Relaxed structures: I4/mcm W2B(001) on P63/mmc Al5C3N(0001)

3 cells of W2B(001) on 10 of Al5C3N(0001), with [010] along [1-100]; the film is strained by +3.8% and −0.1% in the plane and −1.2% along its normal. The learned potential PET-MAD placed the film on the substrate, for up to three pairs of terminations. DFT then relaxed up to 6 Å on each side of the interface, with the rest of the substrate held and the rest of the film rigid, and the same atoms of each slab alone.

The interface (100 Al, 30 B, 60 C, 20 N and 60 W atoms), relaxed in r2SCAN+rVV10:
270
Lattice="0 5.7543 0 -16.6113 0 0 0 0 44.8" pbc="T T F"
N -14.948 2.874 6.947
N -11.626 2.874 6.947
N -8.303 2.874 6.947
N -4.981 2.874 6.947
N -1.659 2.874 6.947
N -16.609 5.751 6.947
N -13.287 5.751 6.947
N -9.965 5.751 6.947
N -6.642 5.751 6.947
N -3.32 5.751 6.947
Al -14.949 0.956 7.086
Al -11.627 0.956 7.086
Al -8.304 0.956 7.086
Al -4.982 0.956 7.086
Al -1.66 0.956 7.086
Al -13.288 3.833 7.086
Al -9.965 3.833 7.086
Al -6.643 3.833 7.086
Al -3.321 3.833 7.086
Al 0.002 3.833 7.086
Al -14.949 2.873 8.977
Al -11.627 2.873 8.977
Al -8.304 2.873 8.977
Al -4.982 2.873 8.977
Al -1.66 2.873 8.977
Al -13.288 5.75 8.977
Al -9.965 5.75 8.977
Al -6.643 5.75 8.977
Al -3.321 5.75 8.977
Al 0.001 5.75 8.977
C -14.948 0.955 9.298
C -11.626 0.955 9.298
C -8.303 0.955 9.298
C -4.981 0.955 9.298
C -1.659 0.955 9.298
C -16.609 3.832 9.298
C -13.287 3.832 9.298
C -9.965 3.832 9.298
C -6.642 3.832 9.298
C -3.32 3.832 9.298
Al -14.95 0.959 11.209
Al -11.628 0.959 11.209
Al -8.305 0.959 11.209
Al -4.983 0.959 11.209
Al -1.661 0.959 11.209
Al -13.289 3.836 11.209
Al -9.966 3.836 11.209
Al -6.644 3.836 11.209
Al -3.322 3.836 11.209
Al 0 3.836 11.209
C -13.289 0 12.199
C -9.967 0 12.199
C -6.644 0 12.199
C -3.322 0 12.199
C 0 0 12.199
C -14.95 2.877 12.199
C -11.628 2.877 12.199
C -8.306 2.877 12.199
C -4.983 2.877 12.199
C -1.661 2.877 12.199
Al -13.289 1.918 13.191
Al -9.967 1.918 13.191
Al -6.644 1.918 13.191
Al -3.322 1.918 13.191
Al 0 1.918 13.191
Al -14.95 4.795 13.191
Al -11.628 4.795 13.191
Al -8.306 4.795 13.191
Al -4.983 4.795 13.191
Al -1.661 4.795 13.191
C -13.289 1.918 15.106
C -9.967 1.918 15.106
C -6.644 1.918 15.106
C -3.322 1.918 15.106
C 0 1.918 15.106
C -14.95 4.795 15.106
C -11.628 4.795 15.106
C -8.306 4.795 15.106
C -4.983 4.795 15.106
C -1.661 4.795 15.106
Al -13.289 0 15.398
Al -9.967 0 15.398
Al -6.644 0 15.398
Al -3.322 0 15.398
Al 0 0 15.398
Al -14.95 2.877 15.398
Al -11.628 2.877 15.398
Al -8.306 2.877 15.398
Al -4.983 2.877 15.398
Al -1.661 2.877 15.398
N -13.289 0 17.389
N -9.967 0 17.389
N -6.644 0 17.389
N -3.322 0 17.389
N 0 0 17.389
Al -13.289 1.918 17.389
Al -9.967 1.918 17.389
Al -6.644 1.918 17.389
Al -3.322 1.918 17.389
Al 0 1.918 17.389
N -14.95 2.877 17.389
N -11.628 2.877 17.389
N -8.306 2.877 17.389
N -4.983 2.877 17.389
N -1.661 2.877 17.389
Al -14.95 4.795 17.389
Al -11.628 4.795 17.389
Al -8.306 4.795 17.389
Al -4.983 4.795 17.389
Al -1.661 4.795 17.389
Al -13.289 0 19.379
Al -9.967 0 19.379
Al -6.644 0 19.379
Al -3.322 0 19.379
Al 0 0 19.379
Al -14.95 2.877 19.379
Al -11.628 2.877 19.379
Al -8.306 2.877 19.379
Al -4.983 2.877 19.379
Al -1.661 2.877 19.379
C -13.289 1.918 19.671
C -9.967 1.918 19.671
C -6.644 1.918 19.671
C -3.322 1.918 19.671
C 0 1.918 19.671
C -14.95 4.795 19.671
C -11.628 4.795 19.671
C -8.306 4.795 19.671
C -4.983 4.795 19.671
C -1.661 4.795 19.671
Al -16.607 1.921 21.613
Al -13.287 1.908 21.598
Al -9.956 1.923 21.575
Al -6.644 1.926 21.569
Al -3.341 1.913 21.587
Al -14.958 4.797 21.613
Al -11.609 4.791 21.587
Al -8.307 4.803 21.569
Al -4.996 4.8 21.575
Al -1.666 4.785 21.599
C -13.287 0.004 22.633
C -6.645 0 22.551
C -3.343 0 22.567
C -14.951 2.875 22.634
C -11.608 2.878 22.567
C -8.307 2.877 22.551
C -5 2.877 22.552
C -1.668 2.879 22.635
C -9.952 5.754 22.552
C -0.002 5.752 22.633
Al -8.273 0.96 23.545
Al -6.679 3.837 23.545
Al -1.705 0.936 23.586
Al -11.576 0.972 23.566
Al -5.024 0.97 23.559
Al -13.247 3.815 23.583
Al -9.928 3.847 23.56
Al -3.378 3.849 23.567
Al -14.942 0.958 23.656
Al -0.015 3.836 23.657
C -8.24 0.947 25.442
C -6.714 3.824 25.442
C -1.765 0.907 25.505
C -11.525 0.973 25.477
C -5.04 1.007 25.47
C -13.187 3.787 25.501
C -3.432 3.848 25.479
C -9.915 3.887 25.471
C -14.937 0.938 25.642
C -0.018 3.815 25.645
Al -9.893 0.031 25.725
Al -5.064 2.905 25.725
Al -3.441 0 25.763
Al -0.078 0.019 25.84
Al -8.334 2.836 25.794
Al -1.803 2.82 25.83
Al -14.873 2.898 25.83
Al -11.514 2.88 25.764
Al -13.153 5.7 25.826
Al -6.621 5.712 25.797
W -8.246 0.811 27.715
W -6.709 3.681 27.718
W -5.204 1.21 27.801
W -9.746 4.09 27.799
W -1.967 0.543 27.897
W -10.909 1.36 27.903
W -12.993 3.417 27.898
W -4.041 4.235 27.9
W -15.919 1.736 27.976
W -15.624 4.604 27.988
W -13.626 0.596 28.275
W -1.318 3.47 28.274
B -3.306 2.28 28.798
B -11.646 5.156 28.795
B -8.992 2.384 29.22
B -5.957 5.257 29.219
B -14.37 2.523 29.43
B -0.584 5.4 29.421
W -7.056 1.458 30.086
W -7.894 4.337 30.088
W -9.888 0.436 30.2
W -4.173 0.566 30.199
W -5.062 3.311 30.199
W -10.777 3.443 30.197
W -12.488 1.432 30.349
W -1.517 1.526 30.291
W -2.464 4.308 30.346
W -13.431 4.403 30.297
W -15.354 0.616 30.354
W -16.212 3.495 30.358
B -8.887 2.418 31.199
B -6.064 5.294 31.2
B -14.37 2.492 31.436
B -0.583 5.371 31.436
B -3.322 2.425 31.592
B -11.629 5.302 31.593
W -7.915 0.553 32.529
W -7.037 3.431 32.528
W -2.405 0.537 32.627
W -13.486 0.577 32.641
W -5.209 1.431 32.555
W -16.253 1.504 32.645
W -10.655 1.471 32.599
W -12.547 3.413 32.629
W -1.468 3.455 32.641
W -9.744 4.308 32.556
W -4.298 4.349 32.6
W -15.312 4.381 32.646
B -14.398 2.451 33.735
B -8.861 2.451 33.735
B -3.324 2.451 33.735
B -11.629 5.328 33.736
B -6.092 5.328 33.736
B -0.554 5.328 33.736
W -13.46 4.341 34.95
W -7.923 4.341 34.95
W -2.385 4.341 34.95
W -15.337 0.565 34.951
W -9.8 0.565 34.951
W -4.263 0.565 34.951
W -12.568 1.462 34.951
W -7.031 1.462 34.951
W -1.494 1.462 34.951
W -16.228 3.439 34.952
W -10.691 3.439 34.952
W -5.154 3.439 34.952
B -14.398 2.451 36.056
B -8.861 2.451 36.056
B -3.323 2.451 36.056
B -11.628 5.326 36.057
B -6.091 5.326 36.057
B -0.554 5.326 36.057
W -13.447 0.572 37.269
W -7.909 0.572 37.269
W -2.372 0.572 37.269
W -16.213 1.449 37.272
W -10.676 1.449 37.272
W -5.139 1.449 37.272
W -12.577 3.45 37.27
W -7.04 3.45 37.27
W -1.503 3.45 37.27
W -15.348 4.328 37.272
W -9.811 4.328 37.272
W -4.274 4.328 37.272
B -14.397 2.451 37.947
B -8.86 2.451 37.947
B -3.322 2.451 37.947
B -11.63 5.325 37.95
B -6.093 5.325 37.95
B -0.556 5.325 37.95

The strained slab of I4/mcm W2B(001) alone (30 B and 60 W atoms), relaxed in r2SCAN+rVV10:
90
Lattice="0 5.7543 0 -16.6113 0 0 0 0 23.04" pbc="T T F"
W -13.223 0.559 6.547
W -7.685 0.559 6.546
W -2.149 0.56 6.547
W -16.172 1.476 6.548
W -10.635 1.475 6.548
W -5.098 1.476 6.548
W -12.395 3.616 6.549
W -6.858 3.616 6.549
W -1.321 3.616 6.549
W -15.343 4.532 6.547
W -9.806 4.533 6.546
W -4.27 4.533 6.546
B -14.284 2.546 7.342
B -8.747 2.546 7.342
B -3.209 2.546 7.342
B -11.515 5.423 7.806
B -5.978 5.423 7.806
B -0.441 5.423 7.805
W -15.194 0.704 8.807
W -9.657 0.704 8.807
W -4.12 0.705 8.807
W -12.5 1.583 8.8
W -6.963 1.583 8.8
W -1.426 1.583 8.801
W -16.067 3.508 8.801
W -10.53 3.508 8.801
W -4.992 3.508 8.801
W -13.372 4.388 8.808
W -7.835 4.388 8.808
W -2.298 4.388 8.807
B -11.515 5.423 9.908
B -5.978 5.423 9.908
B -0.441 5.423 9.909
B -14.283 2.546 10.102
B -8.746 2.546 10.102
B -3.209 2.546 10.102
W -13.341 0.637 11.164
W -7.804 0.637 11.164
W -2.267 0.637 11.164
W -16.141 1.549 11.162
W -10.604 1.549 11.162
W -5.066 1.549 11.162
W -12.426 3.543 11.163
W -6.888 3.543 11.163
W -1.351 3.543 11.163
W -15.225 4.455 11.163
W -9.688 4.455 11.163
W -4.151 4.455 11.163
B -14.283 2.546 12.291
B -8.746 2.546 12.291
B -3.209 2.546 12.291
B -11.514 5.423 12.293
B -5.977 5.423 12.293
B -0.44 5.423 12.293
W -15.222 0.66 13.508
W -9.685 0.66 13.508
W -4.148 0.66 13.508
W -12.453 1.558 13.508
W -6.916 1.558 13.508
W -1.379 1.558 13.508
W -16.113 3.534 13.508
W -10.576 3.534 13.508
W -5.039 3.534 13.508
W -13.345 4.436 13.506
W -7.808 4.436 13.506
W -2.271 4.436 13.506
B -14.283 2.546 14.612
B -8.746 2.546 14.612
B -3.209 2.546 14.612
B -11.513 5.421 14.613
B -5.976 5.421 14.613
B -0.439 5.421 14.613
W -13.332 0.667 15.825
W -7.795 0.667 15.825
W -2.257 0.667 15.825
W -16.098 1.544 15.828
W -10.561 1.544 15.828
W -5.024 1.544 15.828
W -12.462 3.546 15.826
W -6.925 3.546 15.826
W -1.388 3.546 15.826
W -15.233 4.423 15.828
W -9.696 4.423 15.828
W -4.159 4.423 15.828
B -14.282 2.546 16.503
B -8.745 2.546 16.503
B -3.208 2.546 16.503
B -11.515 5.42 16.506
B -5.978 5.42 16.506
B -0.441 5.42 16.506

The interface (100 Al, 30 B, 60 C, 20 N and 60 W atoms), relaxed in r2SCAN+rVV10:
270
Lattice="0 5.7543 0 -16.6113 0 0 0 0 44.8" pbc="T T F"
Al -14.951 2.876 6.917
Al -11.629 2.876 6.917
Al -8.306 2.876 6.917
Al -4.984 2.876 6.917
Al -1.662 2.876 6.917
Al -13.29 5.753 6.917
Al -9.967 5.753 6.917
Al -6.645 5.753 6.917
Al -3.323 5.753 6.917
Al -0.001 5.753 6.917
C -13.29 1.917 7.161
C -9.967 1.917 7.161
C -6.645 1.917 7.161
C -3.323 1.917 7.161
C 0 1.917 7.161
C -14.951 4.794 7.161
C -11.628 4.794 7.161
C -8.306 4.794 7.161
C -4.984 4.794 7.161
C -1.662 4.794 7.161
Al -16.608 1.916 9.102
Al -13.286 1.916 9.102
Al -9.963 1.916 9.102
Al -6.641 1.916 9.102
Al -3.319 1.916 9.102
Al -14.947 4.793 9.102
Al -11.624 4.793 9.102
Al -8.302 4.793 9.102
Al -4.98 4.793 9.102
Al -1.658 4.793 9.102
C -14.949 2.875 10.109
C -11.627 2.875 10.109
C -8.305 2.875 10.109
C -4.983 2.875 10.109
C -1.66 2.875 10.109
C -13.288 5.753 10.109
C -9.966 5.753 10.109
C -6.644 5.753 10.109
C -3.321 5.753 10.109
C 0.001 5.753 10.109
Al -14.95 0.958 11.094
Al -11.627 0.958 11.094
Al -8.305 0.958 11.094
Al -4.983 0.958 11.094
Al -1.661 0.958 11.094
Al -13.289 3.835 11.094
Al -9.966 3.835 11.094
Al -6.644 3.835 11.094
Al -3.322 3.835 11.094
Al 0 3.835 11.094
C -14.95 0.959 13.008
C -11.628 0.959 13.008
C -8.306 0.959 13.008
C -4.983 0.959 13.008
C -1.661 0.959 13.008
C -13.289 3.836 13.008
C -9.967 3.836 13.008
C -6.644 3.836 13.008
C -3.322 3.836 13.008
C 0 3.836 13.008
Al -13.289 0 13.3
Al -9.967 0 13.3
Al -6.644 0 13.3
Al -3.322 0 13.3
Al 0 0 13.3
Al -14.95 2.877 13.3
Al -11.628 2.877 13.3
Al -8.306 2.877 13.3
Al -4.983 2.877 13.3
Al -1.661 2.877 13.3
N -13.289 0 15.29
N -9.967 0 15.29
N -6.644 0 15.29
N -3.322 0 15.29
N 0 0 15.29
Al -14.95 0.959 15.29
Al -11.628 0.959 15.29
Al -8.306 0.959 15.29
Al -4.983 0.959 15.29
Al -1.661 0.959 15.29
N -14.95 2.877 15.29
N -11.628 2.877 15.29
N -8.306 2.877 15.29
N -4.983 2.877 15.29
N -1.661 2.877 15.29
Al -13.289 3.836 15.29
Al -9.967 3.836 15.29
Al -6.644 3.836 15.29
Al -3.322 3.836 15.29
Al 0 3.836 15.29
Al -13.289 0 17.28
Al -9.967 0 17.28
Al -6.644 0 17.28
Al -3.322 0 17.28
Al 0 0 17.28
Al -14.95 2.877 17.28
Al -11.628 2.877 17.28
Al -8.306 2.877 17.28
Al -4.983 2.877 17.28
Al -1.661 2.877 17.28
C -14.95 0.959 17.572
C -11.628 0.959 17.572
C -8.306 0.959 17.572
C -4.983 0.959 17.572
C -1.661 0.959 17.572
C -13.289 3.836 17.572
C -9.967 3.836 17.572
C -6.644 3.836 17.572
C -3.322 3.836 17.572
C 0 3.836 17.572
Al -14.95 0.959 19.488
Al -11.628 0.959 19.488
Al -8.306 0.959 19.488
Al -4.983 0.959 19.488
Al -1.661 0.959 19.488
Al -13.289 3.836 19.488
Al -9.967 3.836 19.488
Al -6.644 3.836 19.488
Al -3.322 3.836 19.488
Al 0 3.836 19.488
C -13.289 0 20.479
C -9.967 0 20.479
C -6.644 0 20.479
C -3.322 0 20.479
C 0 0 20.479
C -14.95 2.877 20.479
C -11.628 2.877 20.479
C -8.306 2.877 20.479
C -4.983 2.877 20.479
C -1.661 2.877 20.479
Al -16.604 1.917 21.455
Al -13.298 1.915 21.465
Al -9.963 1.921 21.497
Al -6.646 1.918 21.506
Al -3.316 1.922 21.459
Al -14.955 4.799 21.458
Al -11.625 4.795 21.506
Al -8.309 4.797 21.498
Al -4.973 4.792 21.466
Al -1.667 4.794 21.455
C -16.6 1.916 23.356
C -13.318 1.915 23.373
C -9.966 1.928 23.431
C -3.296 1.924 23.361
C -14.972 4.802 23.36
C -8.302 4.804 23.431
C -4.951 4.791 23.374
C -1.669 4.793 23.355
C -6.631 1.914 23.452
C -11.637 4.792 23.452
Al -0.025 0.006 23.642
Al -1.633 2.885 23.643
Al -13.325 0.005 23.691
Al -3.303 0.017 23.658
Al -11.659 2.848 23.715
Al -14.965 2.895 23.657
Al -4.944 2.88 23.693
Al -6.61 5.726 23.717
Al -9.965 0.008 23.76
Al -8.302 2.884 23.761
N -0.055 0.014 25.616
Al -16.593 1.915 25.635
Al -13.388 1.897 25.649
Al -3.246 1.944 25.614
N -1.6 2.891 25.619
Al -15.02 4.821 25.614
Al -4.88 4.774 25.649
Al -1.673 4.791 25.642
N -3.28 0.048 25.673
Al -10.018 1.946 25.732
Al -6.542 1.864 25.68
N -11.738 2.811 25.698
N -14.986 2.927 25.671
N -4.871 2.871 25.696
Al -11.723 4.742 25.672
Al -8.25 4.823 25.735
N -13.393 5.746 25.696
N -6.53 5.687 25.699
N -9.97 0.028 25.799
N -8.296 2.904 25.8
W -1.6 2.713 27.823
W -0.05 5.606 27.819
W -3.063 0.304 27.929
W -15.199 3.179 27.928
W -14.056 0.458 28.016
W -11.944 2.422 27.98
W -4.213 3.332 28.017
W -6.328 5.295 27.98
W -8.992 0.721 28.06
W -9.278 3.598 28.062
W -6.971 2.475 28.279
W -11.3 5.351 28.278
B -5.009 1.336 28.816
B -13.258 4.219 28.831
B -15.933 1.429 29.299
B -2.338 4.301 29.296
B -10.558 1.533 29.483
B -7.71 4.41 29.486
W -1.246 0.496 30.16
W -0.411 3.377 30.162
W -6.782 0.555 30.343
W -3.239 2.36 30.282
W -14.135 2.489 30.261
W -11.485 3.431 30.346
W -15.033 5.238 30.283
W -4.134 5.366 30.258
W -12.428 0.452 30.386
W -8.709 2.514 30.4
W -5.839 3.332 30.388
W -9.559 5.391 30.399
B -16.031 1.465 31.293
B -2.239 4.341 31.293
B -10.546 1.519 31.483
B -7.722 4.397 31.481
B -4.984 1.462 31.648
B -13.284 4.339 31.649
W -3.102 0.473 32.624
W -1.27 2.462 32.604
W -15.167 3.352 32.624
W -0.388 5.34 32.604
W -14.251 0.509 32.664
W -8.668 0.534 32.702
W -12.361 2.451 32.686
W -6.836 2.49 32.695
W -9.6 3.411 32.702
W -4.018 3.386 32.664
W -5.907 5.329 32.685
W -11.432 5.367 32.695
B -16.055 1.488 33.797
B -10.518 1.488 33.797
B -4.981 1.488 33.797
B -13.287 4.365 33.796
B -7.75 4.365 33.796
B -2.212 4.365 33.796
W -12.348 0.501 35.01
W -6.811 0.501 35.01
W -1.274 0.501 35.01
W -14.226 2.479 35.012
W -8.688 2.479 35.012
W -3.151 2.479 35.012
W -11.457 3.377 35.012
W -5.92 3.377 35.012
W -0.382 3.377 35.012
W -15.117 5.353 35.012
W -9.58 5.353 35.012
W -4.043 5.353 35.012
B -16.054 1.485 36.118
B -10.517 1.485 36.118
B -4.98 1.485 36.118
B -13.287 4.365 36.116
B -7.749 4.365 36.116
B -2.212 4.365 36.116
W -14.237 0.488 37.332
W -8.7 0.488 37.332
W -3.162 0.488 37.332
W -12.335 2.487 37.33
W -6.798 2.487 37.33
W -1.261 2.487 37.33
W -15.102 3.363 37.333
W -9.565 3.363 37.333
W -4.028 3.363 37.333
W -11.466 5.365 37.33
W -5.928 5.365 37.33
W -0.391 5.365 37.33
B -16.056 1.485 38.01
B -10.519 1.485 38.01
B -4.982 1.485 38.01
B -13.286 4.365 38.007
B -7.748 4.365 38.007
B -2.211 4.365 38.007

The interface (100 Al, 30 B, 60 C, 20 N and 60 W atoms), relaxed in r2SCAN+rVV10:
270
Lattice="0 5.7543 0 -16.6113 0 0 0 0 44.8" pbc="T T F"
N -14.948 2.874 6.826
N -11.626 2.874 6.826
N -8.303 2.874 6.826
N -4.981 2.874 6.826
N -1.659 2.874 6.826
N -16.609 5.751 6.826
N -13.287 5.751 6.826
N -9.965 5.751 6.826
N -6.642 5.751 6.826
N -3.32 5.751 6.826
Al -14.949 0.956 6.965
Al -11.627 0.956 6.965
Al -8.304 0.956 6.965
Al -4.982 0.956 6.965
Al -1.66 0.956 6.965
Al -13.288 3.833 6.965
Al -9.965 3.833 6.965
Al -6.643 3.833 6.965
Al -3.321 3.833 6.965
Al 0.002 3.833 6.965
Al -14.949 2.873 8.856
Al -11.627 2.873 8.856
Al -8.304 2.873 8.856
Al -4.982 2.873 8.856
Al -1.66 2.873 8.856
Al -13.288 5.75 8.856
Al -9.965 5.75 8.856
Al -6.643 5.75 8.856
Al -3.321 5.75 8.856
Al 0.001 5.75 8.856
C -14.948 0.955 9.176
C -11.626 0.955 9.176
C -8.303 0.955 9.176
C -4.981 0.955 9.176
C -1.659 0.955 9.176
C -16.609 3.832 9.176
C -13.287 3.832 9.176
C -9.965 3.832 9.176
C -6.642 3.832 9.176
C -3.32 3.832 9.176
Al -14.95 0.959 11.088
Al -11.628 0.959 11.088
Al -8.305 0.959 11.088
Al -4.983 0.959 11.088
Al -1.661 0.959 11.088
Al -13.289 3.836 11.088
Al -9.966 3.836 11.088
Al -6.644 3.836 11.088
Al -3.322 3.836 11.088
Al 0 3.836 11.088
C -13.289 0 12.078
C -9.967 0 12.078
C -6.644 0 12.078
C -3.322 0 12.078
C 0 0 12.078
C -14.95 2.877 12.078
C -11.628 2.877 12.078
C -8.306 2.877 12.078
C -4.983 2.877 12.078
C -1.661 2.877 12.078
Al -13.289 1.918 13.069
Al -9.967 1.918 13.069
Al -6.644 1.918 13.069
Al -3.322 1.918 13.069
Al 0 1.918 13.069
Al -14.95 4.795 13.069
Al -11.628 4.795 13.069
Al -8.306 4.795 13.069
Al -4.983 4.795 13.069
Al -1.661 4.795 13.069
C -13.289 1.918 14.985
C -9.967 1.918 14.985
C -6.644 1.918 14.985
C -3.322 1.918 14.985
C 0 1.918 14.985
C -14.95 4.795 14.985
C -11.628 4.795 14.985
C -8.306 4.795 14.985
C -4.983 4.795 14.985
C -1.661 4.795 14.985
Al -13.289 0 15.277
Al -9.967 0 15.277
Al -6.644 0 15.277
Al -3.322 0 15.277
Al 0 0 15.277
Al -14.95 2.877 15.277
Al -11.628 2.877 15.277
Al -8.306 2.877 15.277
Al -4.983 2.877 15.277
Al -1.661 2.877 15.277
N -13.289 0 17.267
N -9.967 0 17.267
N -6.644 0 17.267
N -3.322 0 17.267
N 0 0 17.267
Al -13.289 1.918 17.267
Al -9.967 1.918 17.267
Al -6.644 1.918 17.267
Al -3.322 1.918 17.267
Al 0 1.918 17.267
N -14.95 2.877 17.267
N -11.628 2.877 17.267
N -8.306 2.877 17.267
N -4.983 2.877 17.267
N -1.661 2.877 17.267
Al -14.95 4.795 17.267
Al -11.628 4.795 17.267
Al -8.306 4.795 17.267
Al -4.983 4.795 17.267
Al -1.661 4.795 17.267
Al -13.289 0 19.258
Al -9.967 0 19.258
Al -6.644 0 19.258
Al -3.322 0 19.258
Al 0 0 19.258
Al -14.95 2.877 19.258
Al -11.628 2.877 19.258
Al -8.306 2.877 19.258
Al -4.983 2.877 19.258
Al -1.661 2.877 19.258
C -13.289 1.918 19.549
C -9.967 1.918 19.549
C -6.644 1.918 19.549
C -3.322 1.918 19.549
C 0 1.918 19.549
C -14.95 4.795 19.549
C -11.628 4.795 19.549
C -8.306 4.795 19.549
C -4.983 4.795 19.549
C -1.661 4.795 19.549
Al -16.587 1.903 21.456
Al -13.318 1.93 21.461
Al -9.944 1.915 21.47
Al -6.646 1.885 21.47
Al -3.322 1.94 21.459
Al -14.935 4.813 21.462
Al -11.648 4.758 21.469
Al -8.323 4.813 21.483
Al -4.943 4.805 21.471
Al -1.651 4.784 21.463
C -11.645 2.882 22.447
C -1.647 2.884 22.43
C -13.315 5.737 22.45
C -6.634 0.02 22.485
C -14.935 2.854 22.453
C -8.312 2.868 22.466
C -4.94 2.88 22.465
C -16.599 5.746 22.462
C -9.958 5.749 22.506
C -3.304 5.751 22.457
Al -11.675 0.957 23.374
Al -1.656 0.988 23.395
Al -16.56 3.789 23.417
Al -6.616 3.822 23.396
Al -14.966 0.95 23.506
Al -8.298 0.99 23.543
Al -4.939 0.973 23.484
Al -13.326 3.834 23.501
Al -9.993 3.794 23.484
Al -3.267 3.848 23.495
C -11.713 0.944 25.261
C -1.624 1.024 25.282
C -16.515 3.788 25.301
C -6.591 3.798 25.288
C -4.906 0.963 25.408
C -13.345 3.833 25.43
C -10.02 3.762 25.408
C -3.181 3.89 25.441
C -15.017 0.917 25.453
C -8.307 0.954 25.536
Al -1.523 2.884 25.646
Al -0.06 5.691 25.589
Al -13.336 0.013 25.704
Al -3.219 0.082 25.667
Al -11.712 2.82 25.689
Al -4.894 2.886 25.742
Al -10.058 5.698 25.685
Al -6.591 5.705 25.686
Al -14.935 2.816 25.796
Al -8.292 2.926 25.767
B -11.583 5.324 27.433
B -0.851 5.238 27.563
W -2.913 4.048 27.685
B -6.295 5.513 27.748
W -15.398 0.516 27.9
W -4.493 0.812 27.896
W -1.667 1.356 27.885
W -16.461 3.472 27.947
W -13.431 4.273 27.877
W -7.454 1.629 28.031
W -10.498 3.468 27.975
W -12.541 1.423 28.116
W -8.001 4.435 28.247
W -9.876 0.6 28.286
W -5.431 3.559 28.273
B -14.505 2.444 28.955
B -11.755 5.249 29.23
B -3.431 2.462 29.26
B -0.569 5.402 29.268
B -9 2.522 29.483
B -6.173 5.46 29.45
W -13.617 0.593 30.345
W -2.464 0.575 30.318
W -16.283 1.52 30.303
W -12.712 3.449 30.328
W -1.592 3.476 30.277
W -15.383 4.318 30.303
W -10.877 1.496 30.433
W -5.262 1.564 30.392
W -9.944 4.418 30.439
W -4.32 4.42 30.427
W -8.046 0.622 30.463
W -7.142 3.493 30.474
B -8.999 2.5 31.537
B -3.408 2.48 31.533
B -0.639 5.356 31.486
B -14.506 2.482 31.615
B -11.774 5.357 31.614
B -6.186 5.395 31.582
W -15.434 0.592 32.725
W -9.897 0.592 32.725
W -4.36 0.592 32.725
W -12.672 1.507 32.724
W -7.135 1.507 32.724
W -1.598 1.507 32.724
W -16.342 3.476 32.724
W -10.804 3.476 32.724
W -5.267 3.476 32.724
W -13.58 4.391 32.721
W -8.043 4.391 32.721
W -2.506 4.391 32.721
B -14.505 2.49 33.854
B -8.968 2.49 33.854
B -3.431 2.49 33.854
B -11.738 5.367 33.856
B -6.2 5.367 33.856
B -0.663 5.367 33.856
W -13.566 0.614 35.084
W -8.029 0.614 35.084
W -2.492 0.614 35.084
W -16.328 1.503 35.087
W -10.791 1.503 35.087
W -5.254 1.503 35.087
W -12.684 3.481 35.09
W -7.147 3.481 35.09
W -1.61 3.481 35.09
W -15.446 4.368 35.082
W -9.909 4.368 35.082
W -4.372 4.368 35.082
B -11.739 5.37 36.212
B -6.202 5.37 36.212
B -0.665 5.37 36.212
B -14.505 2.488 36.297
B -8.968 2.488 36.297
B -3.431 2.488 36.297
W -15.473 0.592 37.358
W -9.936 0.592 37.358
W -4.399 0.592 37.358
W -12.704 1.447 37.378
W -7.167 1.447 37.378
W -1.629 1.447 37.378
W -16.31 3.533 37.37
W -10.773 3.533 37.37
W -5.236 3.533 37.37
W -13.534 4.386 37.364
W -7.997 4.386 37.364
W -2.46 4.386 37.364
B -11.739 5.367 38.111
B -6.202 5.367 38.111
B -0.665 5.367 38.111

The strained slab of I4/mcm W2B(001) alone (30 B and 60 W atoms), relaxed in r2SCAN+rVV10:
90
Lattice="0 5.7543 0 -16.6113 0 0 0 0 24" pbc="T T F"
B -11.443 5.368 6.609
B -5.906 5.368 6.609
B -0.369 5.368 6.609
W -15.16 0.576 7.378
W -9.623 0.576 7.378
W -4.085 0.576 7.378
W -12.414 1.455 7.358
W -6.877 1.455 7.358
W -1.34 1.455 7.358
W -16.009 3.527 7.357
W -10.471 3.527 7.357
W -4.934 3.527 7.357
W -13.264 4.405 7.378
W -7.727 4.405 7.378
W -2.19 4.405 7.378
B -14.212 2.49 8.446
B -8.675 2.49 8.446
B -3.137 2.49 8.446
B -11.443 5.368 8.504
B -5.906 5.368 8.504
B -0.369 5.368 8.504
W -16.039 1.486 9.646
W -10.502 1.486 9.646
W -4.965 1.486 9.646
W -12.384 3.495 9.645
W -6.847 3.495 9.645
W -1.31 3.495 9.645
W -13.272 0.615 9.651
W -7.735 0.615 9.651
W -2.197 0.615 9.651
W -15.151 4.366 9.65
W -9.614 4.366 9.65
W -4.077 4.366 9.65
B -14.212 2.49 10.851
B -8.675 2.49 10.851
B -3.138 2.49 10.851
B -11.442 5.368 10.873
B -5.905 5.368 10.873
B -0.368 5.368 10.873
W -15.139 0.591 12.002
W -9.602 0.591 12.002
W -4.065 0.591 12.002
W -12.377 1.506 12
W -6.84 1.506 12
W -1.302 1.506 12
W -16.046 3.475 12
W -10.509 3.475 12
W -4.972 3.475 12
W -13.284 4.39 11.998
W -7.747 4.39 11.998
W -2.21 4.39 11.998
B -14.21 2.489 13.13
B -8.673 2.489 13.13
B -3.136 2.489 13.13
B -11.442 5.366 13.132
B -5.905 5.366 13.132
B -0.368 5.366 13.132
W -13.271 0.613 14.36
W -7.734 0.613 14.36
W -2.197 0.613 14.36
W -16.033 1.502 14.363
W -10.496 1.502 14.363
W -4.959 1.502 14.363
W -12.389 3.48 14.366
W -6.851 3.48 14.366
W -1.314 3.48 14.366
W -15.151 4.367 14.358
W -9.614 4.367 14.358
W -4.077 4.367 14.358
B -11.444 5.369 15.488
B -5.907 5.369 15.488
B -0.37 5.369 15.488
B -14.21 2.487 15.573
B -8.672 2.487 15.573
B -3.135 2.487 15.573
W -15.178 0.591 16.634
W -9.64 0.591 16.634
W -4.103 0.591 16.634
W -16.015 3.532 16.646
W -10.478 3.532 16.646
W -4.941 3.532 16.646
W -13.239 4.385 16.64
W -7.702 4.385 16.64
W -2.164 4.385 16.64
W -12.408 1.446 16.654
W -6.871 1.446 16.654
W -1.334 1.446 16.654
B -11.444 5.366 17.388
B -5.907 5.366 17.388
B -0.369 5.366 17.388
